Relaxed structures from a DFT study of Ru on Al's site at the antiphase boundary on (110) in RuAl (Pm-3m)

They can include metastable forms and reference structures, such as a clean host or a free molecule. Learned potentials proposed many of the starting structures, and made any amorphous part.

A guest at one site (Al65Ru67, net moment 1.1 μB), relaxed in r2SCAN:
132
Lattice="0 8.4377 0 -8.9495 0 0 -1.4916 0.5593 23.3739" pbc="T T T"
Ru -8.938 1.821 0.943
Ru -5.96 1.821 0.943
Ru -2.975 1.821 0.944
Al -7.449 3.931 0.944
Al -4.47 3.931 0.945
Al -1.481 3.931 0.945
Ru -8.94 6.04 0.946
Ru -5.959 6.04 0.945
Ru -2.975 6.039 0.947
Al -7.45 8.149 0.946
Al -4.469 8.15 0.945
Al -1.481 8.15 0.945
Ru -2.974 8.161 3.049
Al -7.448 1.837 3.061
Al -4.47 1.833 3.053
Al -1.477 1.833 3.052
Ru -8.939 3.944 3.054
Ru -5.955 3.944 3.055
Ru -2.973 3.943 3.052
Al -7.449 6.051 3.066
Al -4.468 6.053 3.059
Al -1.478 6.053 3.059
Ru -8.937 8.162 3.053
Ru -5.958 8.161 3.053
Ru -2.972 1.846 5.148
Ru -8.944 1.833 5.165
Ru -5.951 1.832 5.167
Al -7.447 3.952 5.167
Al -4.475 3.952 5.165
Al -1.472 3.952 5.163
Ru -8.941 6.071 5.175
Ru -5.954 6.072 5.175
Ru -2.973 6.059 5.16
Al -7.449 8.17 5.174
Al -4.458 8.168 5.166
Al -1.488 8.168 5.166
Al -4.448 1.837 7.23
Al -1.499 1.835 7.23
Al -7.451 1.856 7.226
Ru -8.948 3.948 7.305
Ru -5.949 3.948 7.305
Ru -2.973 3.954 7.275
Al -7.45 6.04 7.255
Al -4.465 6.064 7.251
Al -1.483 6.065 7.251
Ru -8.906 8.175 7.346
Ru -5.992 8.174 7.344
Ru -2.975 8.16 7.289
Al -7.448 3.989 9.332
Al -4.435 4.003 9.324
Al -1.512 4 9.326
Al -4.469 8.195 9.34
Al -1.477 8.198 9.341
Ru -8.965 1.88 9.421
Ru -5.932 1.88 9.418
Ru -2.976 1.855 9.456
Ru -8.931 6.089 9.469
Ru -5.969 6.088 9.469
Ru -2.972 6.083 9.476
Ru -7.444 8.259 9.523
Ru -7.452 2.297 11.533
Ru -4.481 2.339 11.541
Ru -1.479 2.339 11.544
Ru -7.453 6.569 11.601
Ru -4.468 6.553 11.573
Ru -1.49 6.552 11.573
Al -8.922 4.437 11.714
Al -5.986 4.438 11.713
Al -2.978 4.434 11.734
Al -8.952 8.647 11.746
Al -5.954 8.647 11.748
Al -2.979 8.661 11.734
Al -8.943 2.342 13.779
Al -5.963 2.341 13.779
Al -2.978 2.348 13.78
Ru -7.452 4.435 13.757
Ru -4.475 4.452 13.752
Ru -1.483 4.452 13.754
Al -8.941 6.556 13.8
Al -5.965 6.557 13.801
Al -2.978 6.564 13.792
Ru -7.453 8.673 13.776
Ru -4.468 8.675 13.767
Ru -1.488 8.676 13.767
Ru -7.454 2.345 15.886
Ru -4.472 2.346 15.879
Ru -1.486 2.346 15.879
Al -8.945 4.456 15.879
Al -5.961 4.457 15.88
Al -2.978 4.455 15.874
Ru -7.454 6.561 15.889
Ru -4.469 6.563 15.886
Ru -1.49 6.563 15.885
Al -8.946 8.674 15.887
Al -5.962 8.674 15.886
Al -2.978 8.677 15.886
Al -8.947 2.356 17.988
Al -5.959 2.356 17.989
Al -2.979 2.355 17.985
Ru -7.454 4.466 17.997
Ru -4.47 4.466 17.993
Ru -1.488 4.466 17.994
Al -8.946 6.575 17.99
Al -5.961 6.575 17.991
Al -2.979 6.575 17.991
Ru -7.454 8.686 18
Ru -4.471 8.685 17.999
Ru -1.488 8.685 17.998
Ru -7.452 2.367 20.1
Ru -4.469 2.367 20.101
Ru -1.487 2.367 20.1
Al -8.945 4.475 20.102
Al -5.959 4.476 20.103
Al -2.978 4.475 20.103
Ru -7.454 6.585 20.102
Ru -4.47 6.586 20.103
Ru -1.486 6.586 20.102
Al -8.945 8.694 20.106
Al -5.96 8.694 20.107
Al -2.978 8.694 20.106
Al -8.943 2.373 22.208
Al -5.959 2.373 22.209
Al -2.976 2.372 22.21
Ru -7.451 4.482 22.209
Ru -4.468 4.482 22.212
Ru -1.485 4.482 22.21
Al -8.943 6.592 22.211
Al -5.96 6.592 22.211
Al -2.975 6.592 22.212
Ru -7.452 8.701 22.211
Ru -4.468 8.701 22.214
Ru -1.485 8.701 22.211

A guest at one site (Al65Ru67, net moment 2.4 μB), relaxed in r2SCAN:
132
Lattice="0 8.4377 0 -8.9495 0 0 -1.4916 0.5593 23.3739" pbc="T T T"
Ru -8.939 1.814 0.935
Ru -5.958 1.815 0.934
Ru -2.973 1.814 0.921
Al -7.45 3.926 0.948
Al -4.468 3.926 0.942
Al -1.48 3.926 0.942
Ru -8.939 6.034 0.946
Ru -5.957 6.033 0.946
Ru -2.974 6.033 0.945
Al -7.449 8.143 0.948
Al -4.467 8.143 0.942
Al -1.481 8.143 0.942
Al -7.448 1.818 3.042
Al -4.444 1.818 3.023
Al -1.503 1.818 3.023
Ru -2.973 3.933 3.044
Ru -2.973 8.139 3.044
Ru -8.942 3.918 3.057
Ru -5.953 3.919 3.056
Al -7.448 6.037 3.061
Al -4.474 6.037 3.059
Al -1.472 6.037 3.058
Ru -8.942 8.156 3.056
Ru -5.952 8.156 3.055
Ru -8.947 1.818 5.158
Ru -5.95 1.819 5.155
Ru -2.973 1.819 5.155
Al -7.448 3.939 5.154
Al -4.457 3.93 5.158
Al -1.491 3.929 5.159
Ru -8.946 6.039 5.179
Ru -5.951 6.039 5.177
Ru -2.972 6.038 5.153
Al -7.447 8.132 5.154
Al -4.457 8.141 5.159
Al -1.491 8.142 5.159
Ru -7.449 1.814 7.233
Al -4.46 1.81 7.264
Al -1.49 1.811 7.264
Ru -8.946 3.927 7.283
Ru -5.954 3.928 7.283
Ru -2.976 3.918 7.287
Al -7.449 6.028 7.256
Al -4.431 6.03 7.255
Al -1.519 6.028 7.257
Ru -8.942 8.133 7.286
Ru -5.957 8.133 7.288
Ru -2.974 8.142 7.286
Al -7.448 3.945 9.331
Al -4.459 3.95 9.328
Al -1.487 3.951 9.329
Al -7.447 8.171 9.335
Al -4.456 8.167 9.329
Al -1.488 8.167 9.328
Ru -8.944 1.821 9.486
Ru -5.948 1.82 9.489
Ru -2.971 1.829 9.495
Ru -8.945 6.047 9.461
Ru -5.95 6.046 9.46
Ru -2.971 6.046 9.483
Ru -7.457 2.365 11.584
Ru -4.469 2.359 11.59
Ru -1.495 2.36 11.59
Ru -7.454 6.574 11.562
Ru -4.474 6.574 11.572
Ru -1.486 6.573 11.574
Al -8.947 4.453 11.736
Al -5.963 4.453 11.734
Al -2.979 4.455 11.739
Al -8.948 8.677 11.733
Al -5.963 8.676 11.733
Al -2.978 8.669 11.739
Al -8.944 2.381 13.8
Al -5.963 2.381 13.8
Al -2.977 2.382 13.802
Ru -7.452 4.49 13.771
Ru -4.47 4.491 13.771
Ru -1.486 4.491 13.773
Al -8.942 6.599 13.793
Al -5.963 6.6 13.792
Al -2.977 6.599 13.795
Ru -7.452 8.707 13.768
Ru -4.469 8.707 13.769
Ru -1.485 8.706 13.77
Ru -7.454 2.371 15.892
Ru -4.47 2.371 15.891
Ru -1.487 2.371 15.892
Al -8.945 4.484 15.886
Al -5.961 4.483 15.887
Al -2.979 4.484 15.888
Ru -7.453 6.591 15.89
Ru -4.472 6.592 15.888
Ru -1.487 6.591 15.89
Al -8.944 8.702 15.886
Al -5.962 8.703 15.886
Al -2.979 8.702 15.887
Al -8.945 2.375 17.993
Al -5.962 2.375 17.993
Al -2.979 2.375 17.993
Ru -7.455 4.486 17.999
Ru -4.471 4.485 17.999
Ru -1.487 4.486 17.999
Al -8.945 6.594 17.993
Al -5.96 6.594 17.994
Al -2.981 6.594 17.993
Ru -7.455 8.703 17.999
Ru -4.471 8.704 17.999
Ru -1.487 8.703 17.999
Ru -7.455 2.378 20.1
Ru -4.47 2.379 20.101
Ru -1.486 2.378 20.1
Al -8.944 4.486 20.105
Al -5.961 4.486 20.104
Al -2.977 4.486 20.104
Ru -7.453 6.598 20.104
Ru -4.47 6.597 20.106
Ru -1.487 6.597 20.104
Al -8.945 8.705 20.105
Al -5.961 8.706 20.105
Al -2.978 8.706 20.104
Al -8.943 2.375 22.206
Al -5.963 2.375 22.2
Al -2.972 2.375 22.2
Ru -7.451 4.486 22.209
Ru -4.468 4.485 22.21
Ru -1.484 4.485 22.209
Al -8.943 6.594 22.211
Al -5.96 6.594 22.214
Al -2.975 6.594 22.214
Ru -7.452 8.703 22.209
Ru -4.468 8.703 22.21
Ru -1.484 8.703 22.209

A guest at one site (Al65Ru67, net moment 2.5 μB), relaxed in r2SCAN:
132
Lattice="0 8.4377 0 -8.9495 0 0 -1.4916 0.5593 23.3739" pbc="T T T"
Ru -5.953 1.805 0.949
Ru -2.975 1.82 0.938
Al -7.451 3.924 0.949
Al -4.475 3.924 0.943
Al -1.473 3.924 0.942
Ru -8.944 6.041 0.949
Ru -5.954 6.04 0.949
Ru -2.974 6.025 0.938
Al -7.45 8.142 0.93
Al -4.446 8.142 0.912
Al -1.504 8.143 0.91
Ru -8.944 1.805 0.95
Ru -2.972 3.927 3.039
Ru -8.949 8.145 3.038
Ru -5.949 8.146 3.038
Ru -2.971 8.146 3.042
Al -7.448 1.828 3.052
Al -4.456 1.82 3.054
Al -1.491 1.821 3.054
Ru -8.947 3.927 3.066
Ru -5.948 3.927 3.064
Al -7.448 6.027 3.051
Al -4.457 6.034 3.053
Al -1.491 6.033 3.053
Ru -7.449 8.149 5.142
Ru -8.946 1.823 5.166
Ru -5.95 1.823 5.166
Ru -2.974 1.812 5.166
Al -7.448 3.927 5.159
Al -4.428 3.927 5.162
Al -1.52 3.927 5.164
Ru -8.945 6.035 5.165
Ru -5.951 6.036 5.165
Ru -2.975 6.048 5.166
Al -4.466 8.146 5.164
Al -1.483 8.146 5.165
Al -7.45 1.819 7.266
Al -4.459 1.816 7.266
Al -1.49 1.817 7.266
Ru -8.945 3.923 7.264
Ru -5.953 3.923 7.264
Ru -2.976 3.924 7.294
Al -7.449 6.027 7.264
Al -4.461 6.029 7.265
Al -1.489 6.028 7.265
Ru -8.949 8.144 7.293
Ru -5.952 8.144 7.292
Ru -2.976 8.141 7.295
Al -7.447 3.955 9.309
Al -4.477 3.955 9.318
Al -1.469 3.956 9.317
Al -7.448 8.173 9.332
Al -4.447 8.176 9.351
Al -1.5 8.176 9.352
Ru -8.939 1.827 9.476
Ru -5.955 1.825 9.476
Ru -2.971 1.841 9.484
Ru -2.973 6.043 9.482
Ru -8.941 6.058 9.476
Ru -5.955 6.059 9.476
Ru -7.453 2.356 11.573
Ru -4.471 2.357 11.578
Ru -1.487 2.356 11.577
Ru -7.453 6.573 11.577
Ru -4.472 6.577 11.579
Ru -1.488 6.577 11.578
Al -8.945 4.452 11.733
Al -5.963 4.452 11.733
Al -2.978 4.452 11.732
Al -8.945 8.673 11.739
Al -5.962 8.673 11.739
Al -2.978 8.674 11.747
Al -8.943 2.379 13.793
Al -5.962 2.379 13.794
Al -2.977 2.379 13.795
Ru -7.452 4.487 13.769
Ru -4.469 4.487 13.768
Ru -1.486 4.487 13.769
Al -8.943 6.597 13.795
Al -5.961 6.597 13.796
Al -2.977 6.598 13.796
Ru -7.451 8.706 13.771
Ru -4.469 8.706 13.775
Ru -1.484 8.706 13.774
Ru -7.454 2.371 15.889
Ru -4.47 2.37 15.889
Ru -1.486 2.371 15.889
Al -8.945 4.482 15.885
Al -5.96 4.482 15.886
Al -2.979 4.482 15.886
Ru -7.454 6.588 15.89
Ru -4.471 6.589 15.889
Ru -1.487 6.588 15.889
Al -8.944 8.7 15.887
Al -5.962 8.701 15.887
Al -2.977 8.701 15.887
Al -8.945 2.373 17.992
Al -5.962 2.373 17.992
Al -2.978 2.373 17.992
Ru -7.454 4.483 17.998
Ru -4.471 4.483 18
Ru -1.487 4.483 17.998
Al -8.945 6.593 17.992
Al -5.962 6.592 17.993
Al -2.978 6.592 17.992
Ru -7.454 8.702 17.996
Ru -4.47 8.702 17.996
Ru -1.486 8.703 17.996
Ru -7.454 2.377 20.102
Ru -4.47 2.377 20.102
Ru -1.486 2.377 20.102
Al -8.944 4.485 20.103
Al -5.962 4.485 20.106
Al -2.976 4.485 20.106
Ru -7.454 6.595 20.102
Ru -4.47 6.595 20.102
Ru -1.486 6.596 20.102
Al -8.944 8.704 20.099
Al -5.965 8.704 20.094
Al -2.974 8.704 20.095
Al -8.943 2.374 22.217
Al -5.961 2.376 22.209
Al -2.974 2.376 22.21
Ru -7.454 4.483 22.211
Ru -4.468 4.484 22.21
Ru -1.482 4.483 22.21
Al -8.943 6.593 22.216
Al -5.961 6.591 22.21
Al -2.974 6.591 22.21
Ru -7.451 8.702 22.2
Ru -4.468 8.702 22.189
Ru -1.484 8.702 22.2

A guest at one site (Al65Ru67, net moment 2.6 μB), relaxed in r2SCAN:
132
Lattice="0 8.4377 0 -8.9495 0 0 -1.4916 0.5593 23.3739" pbc="T T T"
Ru -8.948 1.818 0.945
Ru -5.949 1.818 0.945
Ru -2.974 1.806 0.946
Al -7.45 3.923 0.945
Al -4.429 3.923 0.944
Al -1.52 3.923 0.945
Ru -8.949 6.026 0.946
Ru -5.948 6.026 0.946
Ru -2.974 6.037 0.945
Ru -7.448 8.142 0.948
Al -4.466 8.142 0.944
Al -1.483 8.142 0.942
Ru -8.944 3.923 3.039
Ru -5.95 3.923 3.037
Al -7.448 1.82 3.061
Al -4.458 1.816 3.063
Al -1.489 1.818 3.063
Ru -2.974 3.922 3.064
Al -7.448 6.025 3.061
Al -4.456 6.03 3.064
Al -1.49 6.028 3.063
Ru -8.95 8.14 3.063
Ru -5.947 8.141 3.065
Ru -2.972 8.142 3.06
Ru -8.942 1.809 5.159
Ru -5.954 1.807 5.159
Ru -2.973 1.822 5.17
Al -7.447 3.924 5.161
Al -4.476 3.923 5.165
Al -1.473 3.923 5.164
Ru -8.943 6.043 5.159
Ru -5.954 6.045 5.159
Ru -2.972 6.029 5.171
Al -7.449 8.143 5.177
Al -4.446 8.142 5.197
Al -1.5 8.143 5.196
Al -7.449 1.807 7.253
Al -4.467 1.807 7.26
Al -1.481 1.807 7.261
Ru -8.941 3.917 7.283
Ru -5.958 3.917 7.283
Ru -2.975 3.917 7.283
Al -7.449 6.023 7.253
Al -4.467 6.024 7.26
Al -1.482 6.024 7.261
Ru -8.94 8.136 7.294
Ru -5.959 8.136 7.293
Ru -2.975 8.136 7.303
Al -7.448 3.952 9.319
Al -4.466 3.952 9.318
Al -1.481 3.952 9.318
Al -7.448 8.17 9.325
Al -4.468 8.17 9.331
Al -1.478 8.171 9.331
Ru -8.938 1.829 9.478
Ru -5.956 1.828 9.478
Ru -2.972 1.829 9.478
Ru -8.938 6.047 9.478
Ru -5.957 6.047 9.478
Ru -2.972 6.046 9.479
Ru -7.453 2.363 11.575
Ru -4.472 2.363 11.574
Ru -1.486 2.361 11.574
Ru -7.455 6.582 11.575
Ru -4.472 6.581 11.575
Ru -1.488 6.582 11.575
Al -8.946 4.458 11.731
Al -5.962 4.459 11.731
Al -2.979 4.457 11.732
Al -8.945 8.678 11.731
Al -5.963 8.678 11.731
Al -2.979 8.678 11.732
Al -8.944 2.384 13.791
Al -5.961 2.384 13.791
Al -2.978 2.384 13.791
Ru -7.453 4.492 13.768
Ru -4.469 4.492 13.768
Ru -1.486 4.492 13.768
Al -8.944 6.603 13.792
Al -5.962 6.603 13.792
Al -2.977 6.603 13.792
Ru -7.453 8.711 13.765
Ru -4.469 8.711 13.765
Ru -1.485 8.711 13.766
Ru -7.454 2.375 15.886
Ru -4.471 2.375 15.887
Ru -1.487 2.375 15.886
Al -8.945 4.486 15.883
Al -5.962 4.487 15.886
Al -2.978 4.486 15.886
Ru -7.454 6.593 15.886
Ru -4.471 6.593 15.886
Ru -1.486 6.593 15.886
Al -8.945 8.705 15.88
Al -5.965 8.705 15.875
Al -2.975 8.705 15.876
Al -8.945 2.376 17.995
Al -5.964 2.378 17.99
Al -2.977 2.378 17.99
Ru -7.456 4.486 17.998
Ru -4.471 4.486 17.998
Ru -1.485 4.486 17.998
Al -8.945 6.596 17.995
Al -5.964 6.594 17.989
Al -2.977 6.594 17.99
Ru -7.454 8.705 17.988
Ru -4.471 8.705 17.978
Ru -1.487 8.705 17.988
Ru -7.452 2.372 20.106
Ru -4.471 2.386 20.095
Ru -1.489 2.371 20.106
Al -8.945 4.487 20.111
Al -5.97 4.487 20.105
Al -2.968 4.487 20.104
Ru -7.451 6.604 20.106
Ru -4.471 6.591 20.095
Ru -1.488 6.605 20.106
Al -8.944 8.706 20.094
Al -5.944 8.706 20.075
Al -2.996 8.706 20.074
Al -8.943 2.382 22.208
Al -5.952 2.378 22.206
Al -2.984 2.377 22.206
Ru -7.445 4.484 22.225
Ru -4.467 4.484 22.198
Ru -1.491 4.483 22.226
Al -8.943 6.586 22.208
Al -5.951 6.59 22.206
Al -2.984 6.591 22.205
Ru -7.442 8.702 22.199
Ru -4.469 8.703 22.201
Ru -1.493 8.702 22.199

A guest at one site (Al65Ru67, net moment 2.7 μB), relaxed in r2SCAN:
132
Lattice="0 8.4377 0 -8.9495 0 0 -1.4916 0.5593 23.3739" pbc="T T T"
Al -7.449 3.931 0.949
Al -1.492 3.927 0.95
Ru -8.946 6.031 0.934
Ru -5.95 6.031 0.932
Al -7.449 8.134 0.948
Al -4.459 8.14 0.95
Al -1.489 8.139 0.95
Ru -8.948 1.814 0.958
Ru -5.949 1.813 0.959
Ru -2.973 1.812 0.955
Al -4.458 3.926 0.95
Ru -2.975 6.032 0.958
Ru -8.942 3.917 3.049
Ru -5.954 3.915 3.048
Ru -8.941 8.149 3.048
Ru -5.954 8.15 3.048
Al -7.449 1.814 3.07
Al -4.447 1.814 3.089
Al -1.499 1.814 3.087
Ru -2.972 3.929 3.059
Al -7.447 6.033 3.054
Al -4.474 6.033 3.058
Al -1.474 6.034 3.057
Ru -2.972 8.137 3.059
Ru -8.941 1.817 5.172
Ru -5.957 1.817 5.173
Ru -2.974 1.817 5.181
Al -7.448 3.924 5.162
Al -4.467 3.926 5.167
Al -1.481 3.925 5.168
Ru -8.938 6.036 5.162
Ru -5.958 6.036 5.163
Ru -2.974 6.036 5.162
Al -7.448 8.143 5.161
Al -4.467 8.142 5.167
Al -1.481 8.142 5.167
Al -7.45 1.808 7.262
Al -4.469 1.807 7.267
Al -1.48 1.807 7.267
Ru -8.941 3.919 7.285
Ru -5.959 3.918 7.284
Ru -2.975 3.918 7.285
Al -7.449 6.026 7.26
Al -4.467 6.026 7.257
Al -1.483 6.026 7.257
Ru -8.94 8.136 7.284
Ru -5.958 8.137 7.284
Ru -2.975 8.137 7.284
Al -7.447 3.952 9.32
Al -4.465 3.952 9.319
Al -1.481 3.953 9.32
Al -7.447 8.171 9.32
Al -4.464 8.17 9.32
Al -1.482 8.17 9.32
Ru -8.938 1.828 9.477
Ru -5.955 1.828 9.477
Ru -2.972 1.828 9.477
Ru -8.938 6.05 9.476
Ru -5.955 6.049 9.476
Ru -2.971 6.047 9.476
Ru -7.456 2.362 11.573
Ru -4.472 2.362 11.572
Ru -1.489 2.362 11.573
Ru -7.455 6.579 11.574
Ru -4.473 6.581 11.574
Ru -1.489 6.579 11.574
Al -8.947 4.457 11.73
Al -5.962 4.458 11.73
Al -2.98 4.458 11.73
Al -8.946 8.676 11.73
Al -5.963 8.676 11.73
Al -2.979 8.676 11.731
Al -8.943 2.383 13.788
Al -5.964 2.383 13.783
Al -2.975 2.383 13.783
Ru -7.453 4.492 13.766
Ru -4.469 4.491 13.765
Ru -1.485 4.492 13.766
Al -8.945 6.602 13.79
Al -5.961 6.602 13.793
Al -2.977 6.602 13.792
Ru -7.453 8.709 13.765
Ru -4.469 8.71 13.765
Ru -1.485 8.71 13.766
Ru -7.453 2.374 15.878
Ru -4.47 2.374 15.869
Ru -1.487 2.373 15.877
Al -8.945 4.485 15.889
Al -5.963 4.487 15.882
Al -2.977 4.487 15.883
Ru -7.455 6.592 15.888
Ru -4.47 6.592 15.887
Ru -1.486 6.592 15.887
Al -8.945 8.705 15.888
Al -5.963 8.703 15.882
Al -2.977 8.703 15.883
Al -8.944 2.376 17.98
Al -5.944 2.376 17.962
Al -2.997 2.376 17.961
Ru -7.452 4.48 18.002
Ru -4.472 4.491 17.991
Ru -1.49 4.479 18.002
Al -8.946 6.595 17.996
Al -5.97 6.595 17.992
Al -2.97 6.595 17.991
Ru -7.451 8.712 18.001
Ru -4.472 8.699 17.991
Ru -1.49 8.713 18.001
Ru -7.445 2.377 20.091
Ru -4.471 2.379 20.095
Ru -1.494 2.377 20.091
Al -8.944 4.494 20.102
Al -5.955 4.489 20.1
Al -2.985 4.489 20.1
Ru -7.447 6.597 20.116
Ru -4.469 6.596 20.091
Ru -1.494 6.598 20.117
Al -8.944 8.697 20.101
Al -5.952 8.702 20.1
Al -2.986 8.703 20.099
Ru -8.942 2.375 22.212
Al -5.961 2.374 22.213
Al -2.975 2.376 22.211
Ru -7.443 4.49 22.213
Ru -4.469 4.477 22.211
Ru -1.492 4.491 22.212
Al -8.942 6.594 22.212
Al -5.922 6.594 22.211
Al -3.013 6.593 22.213
Ru -7.443 8.697 22.211
Ru -4.466 8.711 22.212
Ru -1.492 8.697 22.211
